Relaxed point defects in CdLi4Ge2Te3S4 (C2)

Each is one defect in a periodic cell, named by the atoms that it adds and removes. Nearby atoms may have rearranged, and its site needn't be the most stable one. Unless it was free, the lattice is the bulk crystal's, which may come from another functional.

S in place of one Li atom (Cd4Ge8Li15S17Te12, charge +2, atomic moments summing to 0.6 μB), loosely relaxed in r2SCAN+rVV10:
56
Lattice="1.0772 5.9571 -8.959 1.0772 -5.9571 -8.959 -12.7351 0 -0.1263" pbc="T T T"
Li -1.934 0.244 -16.144
S -3.733 -1.321 -15.939
Ge -5.481 -0.09 -15.377
S -7.316 -1.135 -14.79
S -0.966 1.795 -14.602
Li -9.059 0.387 -14.316
Te -11.117 -1.392 -13.482
Te -4.748 1.562 -13.512
Li -6.838 -2.524 -12.886
Li -6.865 3.331 -12.91
Li -0.484 0.41 -12.701
S -8.589 1.642 -12.368
S -2.207 -1.186 -12.287
Ge -10.387 -3.131 -11.662
Ge -10.308 2.819 -11.669
Ge -3.958 -0.056 -11.604
S -5.754 -1.285 -11.093
S 0.53 -4.28 -11.026
S 0.614 1.676 -10.958
Li -1.361 -2.772 -10.724
Li -7.359 0.41 -10.734
Li -1.243 3.22 -10.713
Te -9.431 4.419 -9.851
Te -3.136 1.53 -9.757
Te -3.207 -4.508 -9.652
Te -9.643 -1.609 -9.561
Cd -5.139 -2.567 -8.995
Cd -5.296 3.188 -9.048
Cd 0.948 0.318 -8.831
Te -7.175 -4.517 -8.462
Te -1.183 -1.423 -8.287
Te -7.43 1.527 -8.287
Te -1.124 4.463 -8.176
S -9.878 -3.025 -7.473
S -11.436 -4.376 -7.305
Li -2.977 0.388 -7.257
Li -9.322 3.24 -7.347
S -11.159 1.739 -6.966
S -4.717 -1.194 -6.934
Ge -0.411 -2.939 -6.388
Ge -6.528 -0.008 -6.42
Ge -0.237 2.918 -6.317
S -8.264 -1.185 -5.849
S -2.001 1.816 -5.642
Li -9.999 0.396 -5.306
Li -3.768 -2.532 -5.161
Li -3.762 3.379 -5.184
Te -12.092 -1.486 -4.632
Te -5.812 1.587 -4.482
Li -1.494 0.345 -3.871
S -9.648 1.822 -3.37
S -3.249 -1.165 -3.284
Ge -5.047 -0.083 -2.626
S -6.827 -1.342 -2.165
Li -8.673 0.166 -1.972
Cd -0.091 -0.115 -0.34

S in place of one Li atom (Cd4Ge8Li15S17Te12, charge -2, atomic moments summing to 0.6 μB), loosely relaxed in r2SCAN+rVV10:
56
Lattice="1.0772 5.9571 -8.959 1.0772 -5.9571 -8.959 -12.7351 0 -0.1263" pbc="T T T"
Li -1.865 0.168 -16.194
S -3.694 -1.356 -15.891
S -10.418 1.302 -15.944
Ge -5.532 -0.172 -15.412
S -7.318 -1.182 -14.689
S -1.07 1.75 -14.591
Te -10.994 -1.42 -13.744
Te -4.761 1.464 -13.462
Li -6.865 -2.665 -12.863
Li -0.371 0.303 -12.806
S -8.67 1.673 -12.515
Li -6.772 3.119 -12.419
S -2.172 -1.222 -12.228
Ge -10.391 -3.094 -11.857
Ge -10.349 2.815 -11.667
Ge -3.983 -0.146 -11.555
S 0.513 -4.282 -11.159
S -5.794 -1.345 -11.037
S 0.653 1.533 -10.953
Li -7.757 0.124 -10.874
Li -1.206 3.087 -10.822
Li -1.285 -2.783 -10.671
Te -9.499 -1.794 -9.868
Te -9.572 4.477 -9.834
Te -3.152 1.476 -9.741
Te -3.157 -4.442 -9.601
Cd 0.967 -5.761 -9.139
Cd -11.451 0.014 -9.037
Cd -5.324 3.141 -8.972
Cd -5.367 -2.792 -8.936
Te -7.525 1.544 -8.514
Te -1.148 4.396 -8.396
Te -7.522 -4.497 -8.224
Te -1.005 -1.526 -8.248
Li -2.903 0.192 -7.31
Li -9.308 3.239 -7.326
S -11.173 1.694 -7.127
S -4.686 -1.352 -6.951
S -9.313 -1.561 -6.807
Ge -0.227 2.912 -6.492
Ge -0.327 -3.195 -6.387
Ge -6.505 -0.027 -6.425
Li -9.473 -3.848 -6.072
S -1.99 1.785 -5.772
Li -10.271 0.211 -5.422
Li -3.682 3.36 -5.16
Li -3.823 -2.592 -5.131
S -8.159 -1.122 -5.118
Te 0.402 -1.558 -4.448
Te -5.707 1.625 -4.432
Li -1.607 0.371 -3.9
S -9.734 1.667 -3.561
S -3.308 -1.189 -3.263
Ge -5.04 -0.022 -2.547
S -6.842 -1.211 -1.976
Li -8.77 0.277 -1.851

S in place of one Cd atom (Cd3Ge8Li16S17Te12, charge +2), loosely relaxed in r2SCAN+rVV10:
56
Lattice="1.0772 5.9571 -8.959 1.0772 -5.9571 -8.959 -12.7351 0 -0.1263" pbc="T T T"
Li -1.946 0.256 -16.313
S -3.708 -1.312 -15.935
Ge -5.482 -0.076 -15.391
S -7.258 -1.172 -14.679
S -1.038 1.716 -14.659
Li -2.688 -2.517 -14.128
Li -8.864 0.471 -14.064
Te -11.016 -1.4 -13.539
Te -4.774 1.535 -13.454
Li -6.743 -2.583 -12.817
Li -0.464 0.343 -12.801
S -2.191 -1.183 -12.236
S -8.597 1.967 -12.095
Ge -10.271 -3.101 -11.679
Ge -10.532 2.894 -11.656
Ge -3.948 -0.057 -11.55
S 0.638 -4.293 -11.229
S -5.728 -1.283 -11.038
S 0.498 1.637 -10.968
Li -1.352 3.181 -10.862
Li -1.201 -2.778 -10.759
Li -7.591 0.192 -10.772
Te -3.122 -4.469 -9.775
Te -9.5 -1.53 -9.797
Te -9.79 4.601 -9.667
Te -3.125 1.509 -9.647
Cd -11.651 0.123 -9.067
Cd -5.274 -2.801 -9.026
Cd -5.286 3.183 -9.023
S 0.995 -5.773 -8.789
Te -7.444 1.503 -8.388
Te -7.431 -4.474 -8.288
Te -1.135 -1.504 -8.274
Te -0.858 4.524 -8.295
Li -9.354 -2.785 -7.36
Li -3.021 0.239 -7.214
Li -9.236 3.177 -7.212
S -11.272 -4.435 -7.001
S -4.845 -1.288 -7.006
S -11.091 1.637 -7.045
Ge -0.399 -3.139 -6.454
Ge -6.63 -0.069 -6.492
Ge -0.052 2.903 -6.332
S -1.975 1.969 -5.879
S -8.399 -1.202 -5.829
Li -3.845 -2.591 -5.232
Li -10.067 0.383 -5.243
Te 0.536 -1.527 -4.588
Te -5.816 1.526 -4.582
Li -1.61 0.446 -3.999
Li -7.893 -2.503 -3.906
S -3.296 -1.167 -3.396
S -9.571 1.771 -3.394
Ge -5.065 -0.072 -2.66
S -6.852 -1.298 -2.107
Li -8.653 0.283 -1.772

S in place of one Cd atom (Cd3Ge8Li16S17Te12, charge +1, atomic moments summing to 0.6 μB), relaxed in r2SCAN+rVV10:
56
Lattice="1.0772 5.9571 -8.959 1.0772 -5.9571 -8.959 -12.7351 0 -0.1263" pbc="T T T"
Li -1.778 0.289 -16.29
S -3.644 -1.247 -15.968
Ge -5.464 -0.059 -15.431
S -7.224 -1.179 -14.715
S -1.04 1.826 -14.625
Li -8.948 0.482 -14.365
Li -2.716 -2.518 -14.141
Te -11.029 -1.386 -13.587
Te -4.754 1.563 -13.494
Li -0.486 0.327 -12.871
Li -6.82 3.402 -12.871
Li -6.812 -2.549 -12.793
S -8.567 1.783 -12.376
S -2.215 -1.192 -12.239
Ge -10.446 2.74 -11.797
Ge -10.325 -3.057 -11.643
Ge -3.967 -0.044 -11.577
S 0.605 -4.196 -11.038
S -5.753 -1.25 -11.032
S 0.559 1.531 -11.04
Li -1.267 3.129 -10.97
Li -7.615 0.239 -10.806
Li -1.223 -2.694 -10.652
Te -9.469 -1.483 -9.789
Te -9.572 4.188 -9.789
Te -3.166 -4.428 -9.741
Te -3.119 1.547 -9.71
Cd -5.321 -2.773 -9.011
Cd -5.272 3.215 -9.018
S -11.361 5.629 -8.999
Cd 1.064 0.089 -8.94
Te -7.413 1.506 -8.351
Te -0.688 4.422 -8.415
Te -7.478 -4.45 -8.292
Te -1.166 -1.432 -8.189
Li -9.438 -2.745 -7.317
Li -3.037 0.302 -7.244
Li -9.238 3.087 -7.106
S -11.327 -4.196 -6.984
S -4.848 -1.255 -6.997
S -11.122 1.599 -7.029
Ge -6.641 -0.068 -6.449
Ge -0.339 -3.016 -6.335
Ge -0.097 2.874 -6.337
S -8.411 -1.189 -5.789
S -2.001 1.936 -5.808
Li -3.833 -2.525 -5.214
Li -10.158 0.328 -5.186
Te -5.858 1.572 -4.556
Te 0.421 -1.392 -4.383
Li -1.66 0.563 -3.799
S -9.634 1.787 -3.383
S -3.335 -1.12 -3.349
Ge -5.115 -0.043 -2.627
S -6.906 -1.278 -2.097
Li -8.737 0.268 -1.772

S in place of one Ge atom (Cd4Ge7Li16S17Te12, charge +2), loosely relaxed in r2SCAN+rVV10:
56
Lattice="1.0772 5.9571 -8.959 1.0772 -5.9571 -8.959 -12.7351 0 -0.1263" pbc="T T T"
Li -1.867 0.288 -16.239
S -3.703 -1.244 -15.956
Ge -5.537 -0.074 -15.454
S -7.272 -1.221 -14.756
S -0.714 1.874 -14.669
Li -8.986 0.323 -14.137
Te -4.682 1.554 -13.561
Te -11.063 -1.451 -13.53
Li -6.845 -2.647 -12.881
Li -0.375 0.333 -12.773
Li -6.769 3.327 -12.818
S -2.198 -1.21 -12.479
S -8.496 1.743 -12.309
Ge -3.975 -0.176 -11.744
Ge -10.272 2.844 -11.661
Ge -10.354 -3.052 -11.589
S -5.761 -1.34 -11.139
S 0.624 1.714 -11.078
S -5.614 4.518 -11.03
S 0.54 -4.191 -10.915
Li -1.313 -2.613 -10.794
Li -7.635 0.135 -10.756
Li -1.149 3.242 -10.661
Te -9.502 4.535 -9.89
Te -3.024 1.287 -9.763
Te -3.112 -4.429 -9.728
Te -9.607 -1.476 -9.706
Cd -5.339 -2.826 -9.082
Cd 1.009 -5.793 -9.003
Cd 1.028 0.288 -8.995
Cd -5.422 3.195 -8.876
Te -1.577 -0.776 -8.659
Te -7.511 -4.487 -8.353
Te -7.444 1.419 -8.313
Te -1.098 4.468 -8.207
Li -9.327 3.247 -7.412
Li -9.357 -2.743 -7.278
S -11.17 1.716 -7.07
S -4.882 -1.368 -7.001
S -11.288 -4.289 -6.921
Li -3.29 0.392 -6.857
S -0.168 -3.071 -6.414
Ge -6.655 -0.16 -6.419
Ge -0.211 2.918 -6.356
S -8.425 -1.225 -5.69
S -1.96 1.836 -5.58
Li -10.052 0.501 -5.327
Li -3.8 3.323 -5.291
Li -3.691 -2.526 -5.242
Te -12.125 -1.493 -4.652
Te -5.814 1.443 -4.522
Li -1.496 0.422 -3.736
S -3.191 -1.237 -3.306
S -9.689 1.762 -3.329
Ge -4.952 -0.132 -2.586
Li -8.55 0.183 -1.888

S in place of one Ge atom (Cd4Ge7Li16S17Te12, charge +1, atomic moments summing to 0.6 μB), loosely relaxed in r2SCAN+rVV10:
56
Lattice="1.0772 5.9571 -8.959 1.0772 -5.9571 -8.959 -12.7351 0 -0.1263" pbc="T T T"
Li -1.878 0.211 -16.327
S -3.726 -1.261 -15.946
Ge -5.539 -0.055 -15.437
S -0.81 1.775 -14.832
S -7.287 -1.174 -14.714
Li -9.036 0.397 -14.173
Te -11.068 -1.439 -13.529
Te -4.679 1.559 -13.537
Li -6.827 -2.605 -12.857
Li -0.383 0.416 -12.833
Li -6.776 3.339 -12.824
S -2.185 -1.186 -12.471
S -8.525 1.796 -12.34
Ge -3.96 -0.154 -11.721
Ge -10.282 2.963 -11.689
Ge -10.348 -3.043 -11.579
S -5.754 -1.307 -11.111
S 0.656 1.728 -11.094
S -5.651 4.545 -11.021
S 0.552 -4.18 -10.896
Li -1.302 -2.627 -10.811
Li -7.658 0.189 -10.793
Li -1.136 3.226 -10.718
Te -3.111 -4.439 -9.758
Te -9.449 4.448 -9.751
Te -9.585 -1.457 -9.698
Te -2.985 1.272 -9.739
Cd -5.314 -2.819 -9.071
Cd 1.08 -5.843 -9.035
Cd 1.042 0.32 -9.007
Cd -5.366 3.16 -8.902
Te -1.537 -0.848 -8.635
Te -7.5 -4.439 -8.314
Te -7.437 1.431 -8.311
Te -1.08 4.41 -8.248
Li -9.316 3.198 -7.297
Li -9.448 -2.744 -7.243
S -11.333 -4.355 -7.043
S -4.861 -1.364 -6.985
S -11.167 1.671 -7.018
Li -3.203 0.327 -6.828
S -0.275 -3.187 -6.658
Ge -6.647 -0.157 -6.433
Ge -0.203 2.901 -6.345
S -8.418 -1.213 -5.701
S -1.962 1.84 -5.551
Li -3.654 -2.582 -5.26
Li -3.798 3.332 -5.275
Li -10.098 0.442 -5.204
Te -12.117 -1.314 -4.533
Te -5.825 1.455 -4.538
Li -1.464 0.4 -3.7
S -3.222 -1.234 -3.33
S -9.642 1.806 -3.287
Ge -4.984 -0.128 -2.614
Li -8.629 0.174 -1.813

Te in place of one Li atom (Cd4Ge8Li15S16Te13, charge +1), relaxed in r2SCAN+rVV10:
56
Lattice="1.0772 5.9571 -8.959 1.0772 -5.9571 -8.959 -12.7351 0 -0.1263" pbc="T T T"
Li -1.924 0.276 -16.201
S -3.809 -1.186 -15.925
Ge -5.589 -0.002 -15.327
S -7.354 -1.136 -14.716
S -1.025 1.829 -14.619
Li -2.643 -2.471 -14.204
Li -9.024 0.463 -14.135
Te 1.578 -1.423 -13.622
Te -4.764 1.594 -13.434
Li -6.887 -2.56 -12.854
Li -0.451 0.378 -12.809
Li -6.768 3.284 -12.488
S -2.216 -1.161 -12.269
S -8.525 1.651 -12.097
Ge -10.427 -3.065 -11.878
Ge -3.993 -0.075 -11.565
Ge -10.292 2.818 -11.596
S 0.511 -4.303 -11.245
S -5.796 -1.296 -11.08
S 0.589 1.69 -11.04
Li -1.273 -2.756 -10.77
Li -1.291 3.186 -10.796
Li -7.685 0.065 -10.578
Te -9.619 -1.685 -9.915
Te -9.525 4.513 -9.812
Te -3.169 -4.375 -9.65
Te -3.167 1.517 -9.723
Cd -11.63 0.121 -9.188
Cd -5.291 -2.654 -8.999
Cd -5.303 3.18 -8.942
Te -1.2 4.497 -8.392
Te -1.088 -1.501 -8.298
Te -7.564 -4.257 -8.197
Te -7.478 1.485 -8.242
Li -2.924 0.244 -7.318
Li -9.393 3.286 -7.334
S -11.225 1.711 -7.209
S -11.423 -4.591 -7.145
S -4.767 -1.23 -6.948
Ge -0.29 2.925 -6.568
Ge -0.331 -3.157 -6.493
Te -9.455 -2.772 -6.529
Ge -6.446 0.086 -6.37
S -2.06 1.847 -5.825
Li -10.051 0.526 -5.488
S -8.09 -0.976 -5.275
Li -3.808 -2.523 -5.166
Te -11.947 -1.617 -4.767
Te -5.74 1.679 -4.442
Li -1.57 0.393 -4.029
S -9.714 1.773 -3.547
S -3.306 -1.137 -3.303
Ge -5.047 -0.014 -2.545
S -6.864 -1.144 -1.907
Li -8.801 0.325 -1.919
Cd -0.14 0.137 -0.323

Te in place of one Li atom (Cd4Ge8Li15S16Te13, charge +3), loosely relaxed in r2SCAN+rVV10:
56
Lattice="1.0772 5.9571 -8.959 1.0772 -5.9571 -8.959 -12.7351 0 -0.1263" pbc="T T T"
Li -1.94 0.261 -16.171
S -3.818 -1.205 -15.954
Ge -5.556 -0.066 -15.235
S -7.366 -1.154 -14.723
S -0.963 1.782 -14.64
Li -9.168 0.279 -14.205
Te -4.73 1.598 -13.441
Te 1.539 -1.449 -13.349
Li -6.835 -2.554 -12.857
Li -0.521 0.409 -12.742
Li -6.797 3.346 -12.702
S -8.55 1.674 -12.408
S -2.228 -1.181 -12.294
Ge -10.423 -3.182 -11.693
Ge -10.296 2.827 -11.723
Ge -3.955 -0.061 -11.56
S -5.771 -1.279 -11.096
S 0.544 -4.368 -11.032
S 0.618 1.683 -11.042
Li -1.307 -2.81 -10.821
Li -7.386 0.397 -10.748
Li -1.256 3.19 -10.729
Te -9.575 -1.429 -9.778
Te -9.472 4.383 -9.849
Te -3.158 -4.479 -9.672
Te -3.137 1.512 -9.71
Cd -5.073 -2.577 -9.063
Cd -5.278 3.211 -9.034
Cd 0.901 0.354 -8.9
Te -1.072 -1.543 -8.352
Te -7.319 -4.377 -8.324
Te -7.446 1.55 -8.284
Te -1.204 4.407 -8.2
Li -2.84 0.262 -7.276
Li -9.37 3.25 -7.322
S -11.387 -4.626 -7.183
Te -9.412 -2.763 -7.211
S -4.681 -1.237 -6.965
S -11.195 1.726 -7.006
Ge -0.307 -3.138 -6.487
Ge -6.369 0.089 -6.478
Ge -0.29 2.879 -6.344
S -8.146 -1.05 -5.669
S -2.042 1.777 -5.646
Li -10.067 0.485 -5.301
Li -3.741 3.441 -5.253
Li -3.719 -2.541 -5.179
Te -12.06 -1.548 -4.758
Te -5.778 1.62 -4.483
Li -1.491 0.293 -3.899
S -9.651 1.814 -3.37
S -3.28 -1.194 -3.281
Ge -5.03 -0.054 -2.608
S -6.866 -1.198 -2.051
Li -8.794 0.201 -1.915
Cd -0.125 -0.122 -0.24

Te in place of one Li atom (Cd4Ge8Li15S16Te13, charge -1), loosely relaxed in r2SCAN+rVV10:
56
Lattice="1.0772 5.9571 -8.959 1.0772 -5.9571 -8.959 -12.7351 0 -0.1263" pbc="T T T"
Li -1.762 0.263 -16.215
Ge -5.348 -0.147 -15.535
S -6.963 -1.524 -14.932
S -0.989 1.876 -14.636
Te -10.863 -1.413 -13.868
Te -4.608 1.476 -13.582
Te -8.158 0.396 -13.35
Li -0.241 0.37 -12.923
Li -6.717 3.349 -12.901
Li -6.908 -2.446 -12.735
S -2.077 -1.182 -12.389
Ge -10.325 -2.963 -11.804
Ge -3.856 -0.106 -11.65
S -8.468 2.236 -11.629
Ge -10.48 3.159 -11.492
S 0.559 -4.135 -11.193
S -5.584 -1.37 -11.036
S 0.6 1.712 -11.046
Li -1.268 -2.691 -10.771
Li -1.25 3.227 -10.778
Li -7.541 0.016 -10.716
Te -9.537 -1.59 -9.76
Te -3.105 1.505 -9.809
Te -3.077 -4.447 -9.717
Te -9.729 4.79 -9.665
Cd -11.64 0.174 -9.161
Cd -5.294 3.123 -9.078
Cd 0.798 -5.495 -9.017
Cd -5.202 -2.784 -8.942
Te -7.439 1.451 -8.355
Te -7.376 -4.469 -8.338
Te -1.125 -1.453 -8.31
Te -1.114 4.435 -8.324
Li -9.506 3.197 -7.456
Li -3.028 0.23 -7.394
Li -9.347 -2.937 -7.185
S -11.271 1.607 -7.11
S -4.624 4.649 -7.121
S -11.339 -4.284 -7.015
S -4.842 -1.239 -6.935
Ge -0.3 -2.995 -6.417
Ge -6.649 -0.031 -6.418
Ge -0.354 2.837 -6.396
S -8.407 -1.198 -5.771
S -2.166 1.703 -5.802
Li -10.127 0.435 -5.332
Li -3.762 -2.503 -5.214
Li -3.8 3.337 -5.245
Te 0.523 -1.365 -4.501
Te -5.902 1.562 -4.471
Li -1.592 0.434 -3.899
S -9.637 1.803 -3.436
S -3.297 -1.16 -3.326
Ge -5.052 -0.05 -2.602
S -6.845 -1.286 -2.116
Li -8.737 0.227 -1.86

Te in place of one Li atom (Cd4Ge8Li15S16Te13, charge -3), loosely relaxed in r2SCAN+rVV10:
56
Lattice="1.0772 5.9571 -8.959 1.0772 -5.9571 -8.959 -12.7351 0 -0.1263" pbc="T T T"
Li -1.954 0.298 -16.143
Ge -5.599 -0.217 -15.277
S -0.901 1.927 -14.676
Te -10.904 -1.461 -13.843
Te -8.063 -0.126 -13.661
Te -4.44 1.796 -13.479
Li -0.208 0.422 -12.95
Li -6.968 -2.618 -12.654
S -2.017 -1.079 -12.376
S -8.46 2.106 -11.985
Ge -10.375 -2.982 -11.745
Ge -3.812 0.074 -11.708
Ge -10.369 3.133 -11.628
S 0.531 -4.146 -11.053
S -5.507 -1.295 -11.124
S 0.586 1.825 -11.125
Li -7.522 0.05 -10.926
Li -1.317 -2.681 -10.797
Li -1.268 3.28 -10.636
Te -9.573 -1.441 -9.826
Te -3.104 -4.408 -9.689
Te -3.078 1.513 -9.698
Te -9.619 4.687 -9.717
Cd 0.975 0.221 -9.169
Cd -5.283 -2.714 -9.004
Cd -5.23 3.199 -8.965
Cd 0.961 -5.577 -8.897
Te -7.372 1.392 -8.465
Te -7.368 -4.394 -8.382
Te -1.142 -1.445 -8.345
Te -1.123 4.538 -8.227
Li -9.644 2.937 -7.662
Li -9.255 -2.779 -7.36
Li -3.061 0.184 -7.372
S -11.458 1.527 -7.148
S -11.194 -4.187 -6.975
S -4.685 4.597 -6.991
S -4.85 -1.264 -6.893
Ge -0.217 -2.944 -6.46
Ge -6.636 -0.01 -6.429
Ge -0.493 2.805 -6.341
S -8.33 3.775 -5.978
S -8.409 -1.138 -5.758
S -2.29 1.631 -5.737
Li -10.071 0.583 -5.402
Li -3.818 3.379 -5.18
Li -3.601 -2.402 -5.129
Te -12.16 -1.294 -4.679
Te -5.918 1.566 -4.429
Li -7.711 -2.542 -3.915
Li -1.53 0.465 -3.835
S -9.752 1.693 -3.323
S -3.201 -1.1 -3.219
Ge -5.026 -0.043 -2.57
S -6.813 -1.271 -2.053
Li -8.656 0.275 -1.748

Te in place of one Li atom (Cd4Ge8Li15S16Te13, charge +2, atomic moments summing to 0.6 μB), loosely relaxed in r2SCAN+rVV10:
56
Lattice="1.0772 5.9571 -8.959 1.0772 -5.9571 -8.959 -12.7351 0 -0.1263" pbc="T T T"
Li -1.933 0.26 -16.192
S -3.804 -1.21 -15.942
Ge -5.566 -0.049 -15.292
S -7.357 -1.162 -14.732
S -1.006 1.812 -14.645
Li -9.129 0.306 -14.178
Te 1.556 -1.462 -13.45
Te -4.74 1.58 -13.448
Li -6.845 -2.559 -12.861
Li -0.484 0.399 -12.789
Li -6.762 3.327 -12.613
S -2.209 -1.175 -12.293
S -8.526 1.658 -12.314
Ge -10.401 -3.117 -11.725
Ge -10.284 2.818 -11.697
Ge -3.956 -0.067 -11.57
S 0.555 -4.343 -11.1
S -5.763 -1.292 -11.101
S 0.608 1.697 -11.062
Li -1.283 -2.801 -10.817
Li -1.262 3.198 -10.756
Li -7.518 0.237 -10.692
Te -9.489 4.427 -9.853
Te -9.56 -1.512 -9.836
Te -3.148 -4.443 -9.672
Te -3.132 1.514 -9.727
Cd -5.172 -2.621 -9.037
Cd 1.027 0.24 -8.994
Cd -5.278 3.196 -9.004
Te -1.064 -1.531 -8.353
Te -7.424 -4.338 -8.267
Te -7.455 1.523 -8.283
Te -1.196 4.428 -8.269
Li -2.856 0.249 -7.307
Li -9.38 3.253 -7.34
S -11.421 -4.648 -7.15
S -11.201 1.705 -7.095
S -4.713 -1.224 -6.97
Te -9.421 -2.848 -6.769
Ge -0.326 -3.163 -6.517
Ge -6.401 0.097 -6.444
Ge -0.28 2.881 -6.425
S -2.036 1.78 -5.711
S -8.113 -0.998 -5.479
Li -10.05 0.528 -5.358
Li -3.718 3.445 -5.253
Li -3.769 -2.524 -5.18
Te -12.003 -1.58 -4.796
Te -5.746 1.646 -4.477
Li -1.483 0.324 -3.938
S -9.661 1.807 -3.423
S -3.28 -1.168 -3.298
Ge -5.027 -0.03 -2.592
S -6.85 -1.171 -1.995
Li -8.784 0.252 -1.908
Cd -0.123 -0.033 -0.268

Te in place of one Li atom (Cd4Ge8Li15S16Te13, charge -2, atomic moments summing to 0.6 μB), loosely relaxed in r2SCAN+rVV10:
56
Lattice="1.0772 5.9571 -8.959 1.0772 -5.9571 -8.959 -12.7351 0 -0.1263" pbc="T T T"
Li -1.831 0.251 -16.21
Ge -5.456 -0.18 -15.456
S -7.045 -1.796 -14.94
S -0.948 1.876 -14.669
Te -10.869 -1.416 -13.876
Te -8.102 0.179 -13.479
Te -4.524 1.647 -13.444
Li -0.23 0.383 -12.943
Li -6.692 3.368 -12.879
Li -6.931 -2.477 -12.686
S -2.048 -1.136 -12.367
Ge -10.336 -2.954 -11.802
S -8.483 2.158 -11.789
Ge -3.827 -0.022 -11.637
Ge -10.452 3.138 -11.556
S 0.566 -4.127 -11.124
S 0.559 1.767 -11.092
S -5.53 -1.35 -11.04
Li -1.281 -2.687 -10.769
Li -7.501 0.031 -10.799
Li -1.298 3.246 -10.713
Te -9.571 -1.48 -9.823
Te -3.08 -4.444 -9.71
Te -3.083 1.489 -9.697
Te -9.66 4.737 -9.708
Cd 1.012 0.208 -9.101
Cd -5.267 3.146 -9.033
Cd 0.913 -5.523 -8.948
Cd -5.245 -2.79 -8.942
Te -7.411 -4.436 -8.441
Te -7.421 1.411 -8.397
Te -1.153 -1.446 -8.312
Te -1.093 4.481 -8.292
Li -9.544 3.092 -7.53
Li -9.303 -2.821 -7.347
Li -3.054 0.196 -7.32
S -11.339 1.571 -7.132
S -4.648 4.613 -7.081
S -11.248 -4.212 -6.988
S -4.856 -1.274 -6.895
Ge -0.266 -2.979 -6.44
Ge -6.651 -0.036 -6.416
Ge -0.392 2.833 -6.377
S -8.417 -1.191 -5.763
S -2.201 1.699 -5.76
Li -10.143 0.445 -5.359
Li -3.7 -2.496 -5.16
Li -3.813 3.374 -5.217
Te 0.505 -1.336 -4.517
Te -5.917 1.561 -4.451
Li -1.581 0.47 -3.843
S -9.68 1.778 -3.436
S -3.259 -1.135 -3.289
Ge -5.048 -0.055 -2.593
S -6.837 -1.286 -2.09
Li -8.703 0.255 -1.87

Te in place of one Li atom (Cd4Ge8Li15S16Te13, charge -4, atomic moments summing to 0.6 μB), relaxed in r2SCAN+rVV10:
56
Lattice="1.0772 5.9571 -8.959 1.0772 -5.9571 -8.959 -12.7351 0 -0.1263" pbc="T T T"
Li -1.931 0.265 -16.204
Ge -5.679 -0.19 -15.41
S -0.918 1.908 -14.766
Te -10.9 -1.479 -13.858
Te -8.048 -0.104 -13.557
Te -4.511 1.746 -13.583
Li -0.202 0.462 -12.99
Li -6.672 3.365 -12.863
Li -6.992 -2.662 -12.487
S -2.038 -1.058 -12.452
Ge -10.394 -3.024 -11.752
S -8.422 2.105 -11.848
Ge -3.812 0.1 -11.743
Ge -10.336 3.224 -11.464
S 0.52 -4.198 -11.061
S -5.465 -1.273 -11.085
S 0.597 1.775 -11.136
Li -1.323 -2.701 -10.918
Li -7.507 0.039 -10.864
Li -1.207 3.255 -10.673
Te -9.625 -1.439 -9.841
Te -3.044 -4.433 -9.726
Te -3.1 1.583 -9.738
Te -9.473 4.735 -9.379
Cd 0.899 0.205 -9.211
Cd -5.115 -2.618 -8.952
Cd -5.303 3.196 -8.99
Cd 1.033 -5.592 -8.885
Te -7.276 -4.207 -8.483
Te -1.241 -1.467 -8.496
Te -7.414 1.379 -8.419
Te -1.086 4.524 -8.258
Li -9.613 2.938 -7.45
Li -9.27 -2.776 -7.389
Li -3.009 0.248 -7.411
S -11.451 1.501 -7.175
S -11.218 -4.157 -6.997
S -4.717 4.622 -7.043
S -4.788 -1.176 -6.838
Ge -0.252 -2.887 -6.534
Ge -6.639 -0.001 -6.392
Ge -0.46 2.797 -6.386
S -8.402 -1.167 -5.751
S -8.259 3.757 -5.794
S -2.274 1.675 -5.741
Li -10.182 0.453 -5.387
Li -3.859 3.396 -5.241
Li -3.616 -2.462 -5.14
Te 0.51 -1.329 -4.602
Te -5.936 1.597 -4.398
Li -1.516 0.419 -3.879
S -9.798 1.619 -3.332
S -3.205 -1.138 -3.245
Ge -5.028 -0.073 -2.591
S -6.84 -1.273 -2.08
Li -8.685 0.272 -1.704

Te in place of one Cd atom (Cd3Ge8Li16S16Te13, charge +2), loosely relaxed in r2SCAN+rVV10:
56
Lattice="1.0772 5.9571 -8.959 1.0772 -5.9571 -8.959 -12.7351 0 -0.1263" pbc="T T T"
Li -1.926 0.259 -16.22
S -3.712 -1.323 -15.944
Ge -5.496 -0.098 -15.416
S -7.266 -1.195 -14.695
S -0.983 1.776 -14.622
Li -8.859 0.447 -14.053
Te -11.053 -1.396 -13.607
Te -4.777 1.516 -13.483
Li -6.747 -2.598 -12.842
Li -0.473 0.359 -12.786
S -2.193 -1.199 -12.267
S -8.571 1.912 -12.141
Ge -10.248 -3.016 -11.736
Ge -10.471 2.881 -11.656
Ge -3.964 -0.091 -11.578
S 0.591 -4.226 -11.299
S -5.736 -1.326 -11.055
S 0.54 1.636 -10.981
Li -1.337 3.133 -10.852
Li -7.566 0.185 -10.772
Li -1.3 -2.744 -10.724
Te -9.495 -1.531 -9.8
Te -3.125 -4.501 -9.729
Te -3.137 1.469 -9.691
Te -9.657 4.54 -9.728
Cd -11.655 0.129 -9.077
Te 1.007 -5.517 -8.988
Cd -5.278 -2.801 -9.013
Cd -5.283 3.154 -9.023
Te -7.445 1.479 -8.365
Te -7.436 -4.487 -8.308
Te -1.003 4.449 -8.322
Te -1.092 -1.521 -8.24
Li -9.289 -2.751 -7.326
Li -3.008 0.22 -7.26
Li -9.248 3.171 -7.226
S -11.105 1.652 -7.068
S -4.835 -1.297 -6.993
S -11.182 -4.246 -6.792
Ge -6.618 -0.078 -6.47
Ge -0.107 2.881 -6.385
Ge -0.327 -3.033 -6.328
S -8.388 -1.195 -5.788
S -1.99 1.902 -5.85
Li -10.095 0.375 -5.276
Li -3.844 -2.6 -5.22
Li -3.769 3.407 -5.187
Te -5.808 1.519 -4.555
Te 0.503 -1.411 -4.451
Li -1.693 0.38 -3.993
Li -7.883 -2.538 -3.9
S -3.328 -1.21 -3.354
S -9.602 1.774 -3.424
Ge -5.083 -0.096 -2.628
S -6.87 -1.317 -2.094
Li -8.646 0.282 -1.818
